Relaxed structures: Fm-3m LiBr(100) on Fm-3m PbS(100)

5 cells of LiBr(100) on 4 of PbS(100), with [031] along [011]; the film is strained by −2.3% and −2.3% in the plane and +1.8% along its normal. The learned potential PET-MAD placed the film on the substrate, for up to three pairs of terminations. DFT then relaxed up to 6 Å on each side of the interface, with the rest of the substrate held and the rest of the film rigid, and the same atoms of each slab alone.

The interface (35 Br, 35 Li, 32 Pb and 32 S atoms), relaxed in r2SCAN+rVV10:
134
Lattice="8.4066 0 0 0 8.4066 0 0 0 56" pbc="T T F"
S 0.006 0.008 7.648
S 4.209 0.008 7.648
Pb 2.106 2.104 7.602
Pb 6.309 2.104 7.602
S 0.006 4.211 7.648
S 4.209 4.211 7.648
Pb 2.106 6.307 7.602
Pb 6.309 6.307 7.602
S 2.107 2.099 10.379
S 6.31 2.099 10.379
Pb 0.003 4.201 10.423
Pb 4.206 4.201 10.423
S 2.107 6.302 10.379
S 6.31 6.302 10.379
Pb 0.003 8.404 10.423
Pb 4.206 8.404 10.423
S 0 0 13.532
S 4.203 0 13.532
Pb 2.102 2.102 13.532
Pb 6.305 2.102 13.532
S 0 4.203 13.532
S 4.203 4.203 13.532
Pb 2.102 6.305 13.532
Pb 6.305 6.305 13.532
Pb 0 0 16.504
Pb 4.203 0 16.504
S 2.102 2.102 16.504
S 6.305 2.102 16.504
Pb 0 4.203 16.504
Pb 4.203 4.203 16.504
S 2.102 6.305 16.504
S 6.305 6.305 16.504
S 0 0 19.476
S 4.203 0 19.476
Pb 2.102 2.102 19.476
Pb 6.305 2.102 19.476
S 0 4.203 19.476
S 4.203 4.203 19.476
Pb 2.102 6.305 19.476
Pb 6.305 6.305 19.476
Pb 0 0 22.449
Pb 4.203 0 22.449
S 2.102 2.102 22.449
S 6.305 2.102 22.449
Pb 0 4.203 22.449
Pb 4.203 4.203 22.449
S 2.102 6.305 22.449
S 6.305 6.305 22.449
Pb 2.101 2.094 25.533
Pb 6.303 2.1 25.531
S 4.198 4.203 25.512
Pb 2.095 6.296 25.531
Pb 6.296 6.303 25.529
S 8.402 4.201 25.599
S 4.198 8.405 25.599
S 8.402 8.405 25.662
S 2.122 2.101 28.318
S 6.304 2.129 28.311
Pb 4.2 4.185 28.299
S 2.086 6.289 28.316
S 6.282 6.318 28.309
Pb 8.403 4.183 28.364
Pb 4.196 8.395 28.364
Pb 8.401 8.376 28.404
Br 4.179 4.251 31.74
Br 5.847 0.846 31.792
Br 0.772 2.582 31.788
Br 7.582 5.924 31.792
Br 2.505 7.656 31.787
Li 3.281 1.746 31.896
Li 6.682 3.357 31.914
Li 1.675 5.149 31.897
Li 5.073 6.754 31.915
Li 8.379 0.051 32.041
Li 5.841 0.879 34.498
Li 0.805 2.587 34.5
Li 7.551 5.918 34.498
Li 2.51 7.625 34.499
Br 8.38 0.05 34.623
Br 3.33 1.742 34.587
Br 6.686 3.406 34.59
Li 4.175 4.25 34.571
Br 1.668 5.098 34.587
Br 5.022 6.76 34.59
Li 8.38 0.05 37.352
Br 5.858 0.89 37.352
Li 3.336 1.731 37.352
Br 0.814 2.572 37.352
Li 6.698 3.412 37.352
Br 4.176 4.253 37.352
Li 1.654 5.094 37.352
Br 7.539 5.934 37.352
Li 5.017 6.775 37.352
Br 2.495 7.615 37.352
Br 8.38 0.05 40.122
Li 5.858 0.89 40.122
Br 3.336 1.731 40.122
Li 0.814 2.572 40.122
Br 6.698 3.412 40.122
Li 4.176 4.253 40.122
Br 1.654 5.094 40.122
Li 7.539 5.934 40.122
Br 5.017 6.775 40.122
Li 2.495 7.615 40.122
Li 8.38 0.05 42.892
Br 5.858 0.89 42.892
Li 3.336 1.731 42.892
Br 0.814 2.572 42.892
Li 6.698 3.412 42.892
Br 4.176 4.253 42.892
Li 1.654 5.094 42.892
Br 7.539 5.934 42.892
Li 5.017 6.775 42.892
Br 2.495 7.615 42.892
Br 8.387 0.047 45.612
Br 3.343 1.728 45.612
Br 6.706 3.409 45.612
Br 1.662 5.091 45.612
Br 5.024 6.772 45.612
Li 5.873 0.894 45.707
Li 0.829 2.575 45.707
Li 4.191 4.256 45.707
Li 7.554 5.938 45.707
Li 2.51 7.619 45.707
Li 8.378 0.05 48.185
Li 3.334 1.732 48.185
Li 6.696 3.413 48.185
Li 1.652 5.094 48.185
Li 5.015 6.776 48.185
Br 5.854 0.888 48.44
Br 0.81 2.569 48.44
Br 4.173 4.251 48.44
Br 7.535 5.932 48.44
Br 2.491 7.613 48.44

The strained slab of Fm-3m LiBr(100) alone (35 Br and 35 Li atoms), relaxed in r2SCAN+rVV10:
70
Lattice="8.4066 0 0 0 8.4066 0 0 0 30.24" pbc="T T F"
Br 5.855 0.887 6.794
Br 0.815 2.571 6.794
Br 4.178 4.247 6.798
Br 7.541 5.93 6.795
Br 2.496 7.613 6.795
Li 8.381 0.05 7.051
Li 3.333 1.737 7.059
Li 6.689 3.412 7.059
Li 1.665 5.096 7.061
Li 5.02 6.765 7.061
Li 5.859 0.894 9.511
Li 0.816 2.573 9.511
Li 4.178 4.255 9.542
Li 7.54 5.935 9.516
Li 2.497 7.618 9.518
Br 8.38 0.049 9.633
Br 3.336 1.728 9.633
Br 6.7 3.411 9.633
Br 1.651 5.093 9.634
Br 5.018 6.777 9.634
Li 8.378 0.05 12.358
Br 5.856 0.891 12.358
Li 3.334 1.732 12.358
Br 0.812 2.572 12.358
Li 6.697 3.413 12.358
Br 4.175 4.254 12.358
Li 1.653 5.094 12.358
Br 7.537 5.935 12.358
Li 5.015 6.776 12.358
Br 2.493 7.616 12.358
Br 8.378 0.05 15.128
Li 5.856 0.891 15.128
Br 3.334 1.732 15.128
Li 0.812 2.572 15.128
Br 6.697 3.413 15.128
Li 4.175 4.254 15.128
Br 1.653 5.094 15.128
Li 7.537 5.935 15.128
Br 5.015 6.776 15.128
Li 2.493 7.616 15.128
Li 8.378 0.05 17.898
Br 5.856 0.891 17.898
Li 3.334 1.732 17.898
Br 0.812 2.572 17.898
Li 6.697 3.413 17.898
Br 4.175 4.254 17.898
Li 1.653 5.094 17.898
Br 7.537 5.935 17.898
Li 5.015 6.776 17.898
Br 2.493 7.616 17.898
Br 8.385 0.047 20.619
Br 3.341 1.729 20.619
Br 6.704 3.41 20.619
Br 1.66 5.091 20.619
Br 5.023 6.773 20.619
Li 5.871 0.894 20.713
Li 0.827 2.576 20.713
Li 4.19 4.257 20.713
Li 7.552 5.938 20.713
Li 2.508 7.62 20.713
Li 8.376 0.051 23.192
Li 3.332 1.732 23.192
Li 6.695 3.414 23.192
Li 1.651 5.095 23.192
Li 5.013 6.776 23.192
Br 5.852 0.889 23.446
Br 0.808 2.57 23.446
Br 4.171 4.251 23.446
Br 7.534 5.933 23.446
Br 2.49 7.614 23.446
